Relaxed structures: I4/mmm OsAl2(001) on P42/nmc HfO2(001)

5 cells of OsAl2(001) on 4 of HfO2(001), with [120] along [100]; the film is strained by +1.2% and +1.2% in the plane and −0.7% along its normal. The learned potential PET-MAD placed the film on the substrate, for up to three pairs of terminations. DFT then relaxed up to 6 Å on each side of the interface, with the rest of the substrate held and the rest of the film rigid, and the same atoms of each slab alone.

The interface (60 Al, 28 Hf, 56 O and 30 Os atoms), relaxed in r2SCAN+rVV10:
174
Lattice="7.1284 0 0 0 7.1284 0 0 0 56" pbc="T T F"
O 1.755 0.008 6.745
O 5.319 0.008 6.745
O 1.755 3.572 6.745
O 5.319 3.572 6.745
Hf 1.76 1.789 7.689
Hf 5.324 1.789 7.689
Hf 1.76 5.354 7.689
Hf 5.324 5.354 7.689
O 3.543 1.791 8.623
O 7.107 1.791 8.623
O 3.543 5.355 8.623
O 7.107 5.355 8.623
O 1.761 0.007 9.354
O 5.325 0.007 9.354
O 1.761 3.571 9.354
O 5.325 3.571 9.354
Hf 3.541 0.001 10.328
Hf 7.105 0.001 10.328
Hf 3.541 3.565 10.328
Hf 7.105 3.565 10.328
O 3.56 1.783 11.326
O 7.124 1.783 11.326
O 3.56 5.347 11.326
O 7.124 5.347 11.326
O 1.784 0 11.924
O 5.348 0 11.924
O 1.784 3.564 11.924
O 5.348 3.564 11.924
Hf 1.782 1.782 12.938
Hf 5.346 1.782 12.938
Hf 1.782 5.346 12.938
Hf 5.346 5.346 12.938
O 0 1.782 13.976
O 3.564 1.782 13.976
O 0 5.346 13.976
O 3.564 5.346 13.976
O 1.782 0 14.475
O 5.346 0 14.475
O 1.782 3.564 14.475
O 5.346 3.564 14.475
Hf 0 0 15.514
Hf 3.564 0 15.514
Hf 0 3.564 15.514
Hf 3.564 3.564 15.514
O 0 1.782 16.552
O 3.564 1.782 16.552
O 0 5.346 16.552
O 3.564 5.346 16.552
O 1.782 0 17.051
O 5.346 0 17.051
O 1.782 3.564 17.051
O 5.346 3.564 17.051
Hf 1.782 1.782 18.09
Hf 5.346 1.782 18.09
Hf 1.782 5.346 18.09
Hf 5.346 5.346 18.09
O 3.568 2.131 19.007
O 7.126 5.689 18.987
O 7.121 1.822 19.139
O 3.554 5.388 19.17
O 1.913 0.19 19.712
O 5.266 0.155 19.705
O 1.644 3.723 19.708
O 5.406 3.755 19.758
Hf 0.031 0.046 20.53
Hf 3.482 3.58 20.574
Hf 7.035 3.488 20.913
Hf 3.618 7.021 20.878
O 3.666 1.846 21.618
O 0.198 5.45 21.555
O 7.039 1.644 21.751
O 3.613 5.204 21.828
O 1.738 3.473 22.342
O 2.033 0.043 22.394
O 5.224 7.065 22.505
O 5.732 3.612 22.621
Hf 1.541 5.327 23.132
Hf 2.347 1.827 23.295
Hf 5.821 1.662 23.517
Hf 5.045 5.38 23.647
O 0.628 1.554 24.287
O 3.984 2.485 24.256
O 7.093 5.054 24.316
O 3.091 5.537 24.371
Al 5.425 0.053 26.021
Al 1.029 1.492 26.099
Al 4.004 2.839 26.066
Al 6.926 4.432 26.057
Al 2.687 5.735 26.136
Os 6.131 2.203 27.438
Os 1.871 3.614 27.44
Os 4.762 5.027 27.413
Os 3.251 0.757 27.476
Os 0.483 6.486 27.524
Al 5.424 0.056 28.71
Al 4.007 2.914 28.733
Al 6.865 4.318 28.736
Al 1.144 1.507 28.757
Al 2.614 5.728 28.761
Al 3.301 0.764 30.18
Al 6.137 2.188 30.184
Al 1.873 3.616 30.193
Al 4.738 5.043 30.186
Al 0.44 6.471 30.178
Os 5.436 0.052 31.529
Os 1.159 1.478 31.529
Os 4.011 2.904 31.529
Os 6.862 4.329 31.529
Os 2.585 5.755 31.529
Al 3.297 0.765 32.861
Al 6.148 2.19 32.861
Al 1.871 3.616 32.861
Al 4.722 5.042 32.861
Al 0.445 6.468 32.861
Al 5.435 0.052 34.309
Al 1.158 1.478 34.309
Al 4.01 2.904 34.309
Al 6.861 4.329 34.309
Al 2.584 5.755 34.309
Os 3.298 0.765 35.643
Os 6.149 2.191 35.643
Os 1.872 3.616 35.643
Os 4.723 5.042 35.643
Os 0.446 6.468 35.643
Al 5.435 0.052 36.974
Al 1.158 1.478 36.974
Al 4.01 2.903 36.974
Al 6.861 4.329 36.974
Al 2.584 5.755 36.974
Al 3.297 0.765 38.423
Al 6.148 2.191 38.423
Al 1.871 3.617 38.423
Al 4.723 5.042 38.423
Al 0.446 6.468 38.423
Os 5.436 0.052 39.756
Os 1.159 1.478 39.756
Os 4.011 2.904 39.756
Os 6.862 4.329 39.756
Os 2.585 5.755 39.756
Al 3.297 0.765 41.088
Al 6.148 2.19 41.088
Al 1.871 3.616 41.088
Al 4.722 5.042 41.088
Al 0.445 6.468 41.088
Al 5.435 0.052 42.536
Al 1.158 1.478 42.536
Al 4.01 2.904 42.536
Al 6.861 4.329 42.536
Al 2.584 5.755 42.536
Os 3.298 0.765 43.869
Os 6.149 2.191 43.869
Os 1.872 3.616 43.869
Os 4.723 5.042 43.869
Os 0.446 6.468 43.869
Al 5.435 0.052 45.169
Al 1.158 1.478 45.169
Al 4.009 2.904 45.169
Al 6.861 4.329 45.169
Al 2.584 5.755 45.169
Al 3.297 0.766 46.62
Al 6.148 2.191 46.62
Al 1.871 3.617 46.62
Al 4.723 5.043 46.62
Al 0.446 6.469 46.62
Os 5.436 0.052 47.939
Os 1.159 1.477 47.939
Os 4.01 2.903 47.939
Os 6.861 4.329 47.939
Os 2.584 5.754 47.939
Al 3.296 0.766 49.226
Al 6.147 2.192 49.226
Al 1.87 3.617 49.226
Al 4.722 5.043 49.226
Al 0.445 6.469 49.226

The strained slab of I4/mmm OsAl2(001) alone (60 Al and 30 Os atoms), relaxed in r2SCAN+rVV10:
90
Lattice="7.1284 0 0 0 7.1284 0 0 0 38.4" pbc="T T F"
Al 5.363 0.009 7.628
Al 1.086 1.435 7.628
Al 3.938 2.86 7.628
Al 6.788 4.285 7.628
Al 2.513 5.711 7.628
Os 3.225 0.721 8.931
Os 6.076 2.147 8.932
Os 1.799 3.573 8.931
Os 4.651 4.999 8.932
Os 0.373 6.424 8.931
Al 5.364 0.009 10.264
Al 1.087 1.434 10.264
Al 3.938 2.86 10.264
Al 6.789 4.286 10.264
Al 2.512 5.712 10.264
Al 3.225 0.722 11.699
Al 6.077 2.147 11.699
Al 1.8 3.573 11.699
Al 4.651 4.999 11.699
Al 0.374 6.425 11.699
Os 5.364 0.009 13.031
Os 1.087 1.435 13.031
Os 3.939 2.861 13.031
Os 6.79 4.286 13.031
Os 2.513 5.712 13.031
Al 3.225 0.722 14.362
Al 6.076 2.147 14.362
Al 1.799 3.573 14.362
Al 4.65 4.999 14.362
Al 0.373 6.425 14.362
Al 5.363 0.009 15.811
Al 1.086 1.435 15.811
Al 3.938 2.861 15.811
Al 6.789 4.286 15.811
Al 2.512 5.712 15.811
Os 3.226 0.722 17.144
Os 6.077 2.148 17.144
Os 1.8 3.573 17.144
Os 4.651 4.999 17.144
Os 0.374 6.425 17.144
Al 5.363 0.009 18.476
Al 1.086 1.435 18.476
Al 3.938 2.86 18.476
Al 6.789 4.286 18.476
Al 2.512 5.712 18.476
Al 3.225 0.722 19.924
Al 6.076 2.148 19.924
Al 1.799 3.574 19.924
Al 4.651 4.999 19.924
Al 0.373 6.425 19.924
Os 5.364 0.009 21.257
Os 1.087 1.435 21.257
Os 3.939 2.861 21.257
Os 6.79 4.286 21.257
Os 2.513 5.712 21.257
Al 3.225 0.722 22.589
Al 6.076 2.147 22.589
Al 1.799 3.573 22.589
Al 4.65 4.999 22.589
Al 0.373 6.425 22.589
Al 5.363 0.009 24.037
Al 1.086 1.435 24.037
Al 3.938 2.861 24.037
Al 6.789 4.286 24.037
Al 2.512 5.712 24.037
Os 3.226 0.722 25.371
Os 6.077 2.148 25.371
Os 1.8 3.573 25.371
Os 4.651 4.999 25.371
Os 0.374 6.425 25.371
Al 5.363 0.009 26.67
Al 1.086 1.435 26.67
Al 3.937 2.861 26.67
Al 6.789 4.286 26.67
Al 2.512 5.712 26.67
Al 3.225 0.723 28.121
Al 6.076 2.148 28.121
Al 1.799 3.574 28.121
Al 4.651 5 28.121
Al 0.373 6.426 28.121
Os 5.364 0.009 29.44
Os 1.086 1.434 29.44
Os 3.938 2.86 29.44
Os 6.789 4.286 29.44
Os 2.512 5.711 29.44
Al 3.224 0.723 30.727
Al 6.075 2.149 30.727
Al 1.798 3.574 30.727
Al 4.649 5 30.727
Al 0.372 6.426 30.727
